Relaxed structures: P63/mmc Hf2S(0001) on R-3 CaPdF6(01-12)

6 cells of Hf2S(0001) on 2 of CaPdF6(01-12), with [1-100] along [01-1-1]; the film is strained by +0.2% and −2.1% in the plane and +0.5% along its normal. The learned potential PET-MAD placed the film on the substrate, for up to three pairs of terminations. DFT then relaxed up to 6 Å on each side of the interface, with the rest of the substrate held and the rest of the film rigid, and the same atoms of each slab alone.

The interface (10 Ca, 60 F, 24 Hf, 10 Pd and 12 S atoms), relaxed in r2SCAN+rVV10:
116
Lattice="0 5.7043 0 -10.1161 0 0 0 0 43.2" pbc="T T F"
F -6.681 5.679 7.001
F -1.623 5.679 7.001
F -9.078 0.579 8.018
F -4.02 0.579 8.018
F -8.258 3.657 7.992
F -3.2 3.657 7.992
Pd -7.537 5.327 8.634
Pd -2.479 5.327 8.634
Ca -10.022 2.443 8.761
Ca -4.964 2.443 8.761
F -6.002 4.363 9.245
F -0.944 4.363 9.245
F -6.835 1.287 9.277
F -1.777 1.287 9.277
F -8.384 4.961 10.348
F -3.326 4.961 10.348
F -9.229 2.137 10.791
F -4.171 2.137 10.791
F -5.749 0.155 11.836
F -0.691 0.155 11.836
F -6.587 2.762 11.786
F -1.529 2.762 11.786
Pd -5.058 1.829 12.458
Pd 0 1.829 12.458
Ca -7.587 4.681 12.458
Ca -2.529 4.681 12.458
F -8.572 0.909 13.118
F -3.514 0.909 13.118
F -9.428 3.507 13.071
F -4.369 3.507 13.071
F -5.913 1.52 14.143
F -0.855 1.52 14.143
F -6.732 4.38 14.537
F -1.674 4.38 14.537
F -8.276 2.394 15.609
F -3.218 2.394 15.609
F -9.131 4.991 15.561
F -4.073 4.991 15.561
Ca -5.058 1.219 16.221
Ca 0 1.219 16.221
Pd -7.587 4.071 16.221
Pd -2.529 4.071 16.221
F -6.899 0.045 16.834
F -1.84 0.045 16.834
F -6.043 3.152 16.881
F -0.985 3.152 16.881
F -8.442 3.762 17.906
F -3.384 3.762 17.906
F -9.261 0.919 18.3
F -4.203 0.919 18.3
F -6.602 1.529 19.324
F -1.544 1.529 19.324
F -5.747 4.636 19.372
F -0.689 4.636 19.372
Ca -2.485 3.321 19.773
Ca -7.484 3.412 19.81
Pd -9.923 0.57 20.09
Pd -5.104 0.554 20.123
F -4.273 2.225 20.791
F -9.284 2.353 20.762
F -3.69 5.062 20.873
F -8.19 4.57 21.647
Pd -7.408 0.682 21.76
F -6.595 2.53 21.897
F -0.442 0.229 22.024
F -2.11 3.116 22.131
Ca -0.045 3.736 22.325
Ca -4.554 3.688 22.449
F -5.791 5.511 22.78
F -3.159 5.23 23.475
F -8.92 2.396 23.644
Pd -1.144 0.995 24.242
F -4.263 1.497 24.536
F -7.554 4.311 24.651
F -6.485 2.07 24.88
F -5.177 4.478 24.909
F -0.055 3.877 25.053
F -8.36 0.666 25.176
F -3.059 3.491 25.157
Hf -3.293 5.662 25.408
Hf -8.352 2.727 25.617
Hf -4.904 2.703 26.223
Hf -6.627 5.536 26.164
Hf -1.487 2.541 26.269
Hf -9.913 5.668 26.321
F -1.692 4.696 26.564
Hf -3.255 1.723 28.594
Hf -9.944 1.804 28.623
Hf -6.67 1.757 28.572
Hf -8.278 4.572 28.562
Hf -4.906 4.629 28.605
Hf -1.6 4.64 28.7
S -4.936 0.837 30.346
S -6.62 3.68 30.336
S -8.303 0.821 30.356
S -1.559 0.846 30.371
S -9.982 3.697 30.367
S -3.251 3.672 30.369
Hf -9.99 1.768 32.124
Hf -6.618 1.768 32.124
Hf -3.246 1.768 32.124
Hf -8.304 4.62 32.124
Hf -4.932 4.62 32.124
Hf -1.56 4.62 32.124
Hf -8.303 2.695 34.54
Hf -4.931 2.695 34.54
Hf -1.559 2.695 34.54
Hf -9.989 5.547 34.54
Hf -6.617 5.547 34.54
Hf -3.245 5.547 34.54
S -8.306 0.774 36.093
S -4.934 0.774 36.093
S -1.562 0.774 36.093
S -9.992 3.626 36.093
S -6.62 3.626 36.093
S -3.248 3.626 36.093

The strained slab of P63/mmc Hf2S(0001) alone (24 Hf and 12 S atoms), relaxed in r2SCAN+rVV10:
36
Lattice="0 5.7043 0 -10.1161 0 0 0 0 23.04" pbc="T T F"
Hf -8.129 2.797 6.589
Hf -4.757 2.797 6.589
Hf -1.385 2.797 6.589
Hf -9.815 5.649 6.589
Hf -6.443 5.649 6.589
Hf -3.071 5.649 6.589
Hf -9.815 1.884 8.92
Hf -6.443 1.884 8.92
Hf -3.071 1.884 8.92
Hf -8.129 4.736 8.92
Hf -4.757 4.736 8.92
Hf -1.385 4.736 8.92
S -8.13 0.946 10.702
S -4.758 0.946 10.702
S -1.386 0.946 10.702
S -9.816 3.798 10.702
S -6.444 3.798 10.702
S -3.071 3.798 10.702
Hf -9.816 1.877 12.476
Hf -6.444 1.877 12.476
Hf -3.072 1.877 12.476
Hf -8.13 4.73 12.476
Hf -4.758 4.73 12.476
Hf -1.386 4.73 12.476
Hf -8.129 2.804 14.893
Hf -4.757 2.804 14.893
Hf -1.385 2.804 14.893
Hf -9.815 5.656 14.893
Hf -6.443 5.656 14.893
Hf -3.071 5.656 14.893
S -8.132 0.883 16.445
S -4.76 0.883 16.445
S -1.388 0.883 16.445
S -9.818 3.735 16.445
S -6.446 3.735 16.445
S -3.074 3.735 16.445
